Relaxed structures from a DFT study of Si substituting for Cu at the (101)[010] symmetric tilt grain boundary in θ-CuAl2

They can include metastable forms and reference structures, such as a clean host or a free molecule. Learned potentials proposed many of the starting structures, and made any amorphous part.

A bicrystal and its third vector (Al112Cu55Si), relaxed in r2SCAN:
168
Lattice="9.0021 -3.8423 -0.0002 6.0014 7.6847 -0.0002 -0.0006 -0.0001 26.5189" pbc="T T T"
Cu 6.043 -1.503 0.002
Al 4.079 0.084 0.002
Al 10.079 0.083 0.002
Al 1 0.961 0.003
Al 7.002 0.961 0.003
Cu 3.041 2.339 0.002
Cu 9.042 2.339 0.002
Al 7.077 3.926 0.002
Al 13.08 3.926 0.002
Al 4.003 4.801 0.003
Al 10.004 4.803 0.003
Cu 6.042 6.182 0.002
Al 8.068 -1.403 1.565
Al 5.066 2.438 1.563
Al 11.069 2.438 1.562
Al 8.066 6.28 1.565
Cu 8.967 -3.8 1.952
Cu 5.967 0.041 1.954
Cu 11.969 0.042 1.954
Cu 8.968 3.883 1.954
Al 2.094 1.577 2.363
Al 8.097 1.575 2.366
Al 5.097 5.418 2.363
Al 11.098 5.417 2.365
Al 3.966 0.07 3.493
Al 9.969 0.071 3.496
Al 6.966 3.914 3.495
Al 12.971 3.912 3.496
Cu 9.001 -2.266 3.808
Cu 6 1.58 3.805
Cu 12.004 1.579 3.806
Cu 9.001 5.419 3.806
Al 6.963 -0.768 4.165
Al 3.962 3.073 4.166
Al 9.963 3.07 4.164
Al 6.961 6.913 4.164
Al 2.04 1.577 5.359
Al 8.039 1.583 5.361
Al 5.043 5.426 5.365
Al 11.04 5.421 5.36
Cu 3.001 -0.766 5.688
Cu 9.004 -0.765 5.692
Cu 6.004 3.081 5.692
Cu 12.005 3.075 5.69
Al 8.05 -3.107 6.029
Al 5.043 0.74 6.025
Al 11.046 0.74 6.031
Al 8.043 4.586 6.035
Al 6.964 -0.755 7.211
Al 3.973 3.092 7.218
Al 9.963 3.084 7.213
Al 6.969 6.929 7.236
Cu 3.011 0.744 7.559
Cu 9.01 0.75 7.563
Cu 6.011 4.597 7.57
Cu 12.015 4.587 7.557
Al 3.963 -1.604 7.89
Al 9.979 -1.598 7.883
Al 6.973 2.249 7.897
Al 12.983 2.253 7.903
Al 8.053 -3.073 9.096
Al 5.058 0.749 9.078
Al 11.054 0.759 9.084
Al 8.045 4.6 9.094
Cu 5.996 -1.586 9.426
Cu 3.041 2.255 9.426
Cu 9.011 2.243 9.455
Cu 6.006 6.113 9.477
Al 11.023 3.759 9.734
Al 2.036 -0.076 9.772
Al 8.025 -0.084 9.752
Al 5.053 3.771 9.766
Al 9.961 -1.553 10.794
Al 3.899 -1.591 10.888
Al 6.903 2.237 10.889
Al 12.887 2.261 10.894
Cu 6.046 -0.08 11.313
Cu 3.037 3.778 11.302
Cu 9.042 3.766 11.31
Cu 0.017 0.011 11.37
Al 6.787 -2.555 11.623
Al 9.906 1.338 11.71
Al 3.939 1.366 11.658
Al 6.976 5.239 11.668
Si 8.92 -2.356 13.261
Al 5.034 -1.029 13.262
Al 11.082 -1.046 13.262
Al 2.006 -0.161 13.275
Al 7.862 -0.037 13.267
Cu 5.915 1.484 13.262
Cu 11.949 1.451 13.262
Al 7.961 2.886 13.261
Al 4.927 3.713 13.276
Al 10.911 3.679 13.266
Cu 8.985 5.29 13.262
Al 5.084 6.497 13.262
Al 9.905 1.338 14.814
Al 6.788 -2.554 14.901
Al 3.937 1.366 14.869
Al 6.971 5.234 14.857
Cu 6.044 -0.079 15.212
Cu 0.014 0.011 15.155
Cu 3.034 3.779 15.224
Cu 9.039 3.766 15.214
Al 3.898 -1.591 15.635
Al 6.902 2.237 15.633
Al 12.887 2.261 15.629
Al 9.961 -1.553 15.729
Al 2.034 -0.075 16.751
Al 8.024 -0.084 16.77
Al 5.052 3.771 16.757
Al 11.021 3.76 16.789
Cu 6.005 6.114 17.048
Cu 5.994 -1.585 17.098
Cu 9.01 2.243 17.069
Cu 3.039 2.256 17.1
Al 8.053 -3.071 17.428
Al 5.058 0.752 17.448
Al 11.053 0.76 17.44
Al 8.044 4.601 17.43
Al 3.962 -1.603 18.634
Al 9.977 -1.598 18.641
Al 6.972 2.25 18.627
Al 12.982 2.253 18.621
Cu 3.009 0.745 18.965
Cu 9.008 0.75 18.96
Cu 6.01 4.597 18.953
Cu 12.013 4.588 18.966
Al 6.963 -0.754 19.313
Al 3.972 3.094 19.307
Al 9.962 3.085 19.309
Al 6.969 6.93 19.288
Al 8.049 -3.107 20.495
Al 5.042 0.74 20.499
Al 11.044 0.741 20.493
Al 8.042 4.586 20.489
Cu 3 -0.765 20.836
Cu 9.004 -0.764 20.832
Cu 6.003 3.081 20.832
Cu 12.004 3.076 20.834
Al 2.04 1.578 21.166
Al 8.039 1.583 21.163
Al 5.042 5.426 21.159
Al 11.039 5.422 21.164
Al 6.961 -0.769 22.358
Al 3.961 3.073 22.357
Al 9.962 3.07 22.36
Al 6.96 6.912 22.36
Cu 9 -2.266 22.715
Cu 5.999 1.58 22.718
Cu 12.003 1.578 22.717
Cu 9 5.419 22.718
Al 3.966 0.069 23.031
Al 9.968 0.071 23.028
Al 6.965 3.914 23.029
Al 12.97 3.912 23.028
Al 2.093 1.577 24.161
Al 8.096 1.576 24.158
Al 5.096 5.418 24.16
Al 11.097 5.418 24.16
Cu 8.967 -3.8 24.571
Cu 5.967 0.042 24.57
Cu 11.969 0.042 24.569
Cu 8.967 3.883 24.57
Al 8.068 -1.402 24.958
Al 5.065 2.439 24.96
Al 11.069 2.438 24.961
Al 8.066 6.281 24.959

A bicrystal and its third vector (Al28Cu13Si), relaxed in r2SCAN:
42
Lattice="3.0007 3.8423 -0.0002 -3.0007 3.8423 0.0005 -0.0027 0.001 26.773" pbc="T T T"
Al 1.11 3.944 0.001
Al -1.978 4.816 0.003
Cu 0.069 6.196 0.002
Al -0.909 2.453 1.583
Cu -0.009 0.055 1.965
Al -0.88 5.426 2.372
Al 0.99 3.919 3.521
Cu 0.022 1.586 3.836
Al -2.026 3.078 4.184
Al -0.941 5.433 5.395
Cu 0.009 3.084 5.731
Al 2.053 4.587 6.064
Al -2.038 3.099 7.262
Cu 0.013 4.597 7.609
Al 0.974 2.248 7.938
Al 2.046 4.618 9.158
Cu 0.009 6.123 9.501
Al -1.01 3.785 9.813
Al 0.911 2.295 10.881
Cu -0.008 7.658 11.466
Al 0.746 5.085 11.672
Si -0.161 1.421 13.387
Al -1.122 3.689 13.395
Al -0.93 6.483 13.389
Al 0.747 5.091 15.107
Cu -0.012 7.661 15.311
Al 0.907 2.299 15.896
Al -1.014 3.788 16.963
Cu 0.005 6.126 17.277
Al 2.042 4.621 17.62
Al 0.97 2.251 18.84
Cu 0.009 4.6 19.169
Al -2.042 3.102 19.515
Al 2.048 4.59 20.714
Cu 0.004 3.088 21.047
Al -0.945 5.437 21.383
Al -2.031 3.083 22.594
Cu 0.017 1.591 22.941
Al 0.985 3.923 23.256
Al -0.886 5.43 24.405
Cu -0.015 0.06 24.812
Al -0.914 2.457 25.195
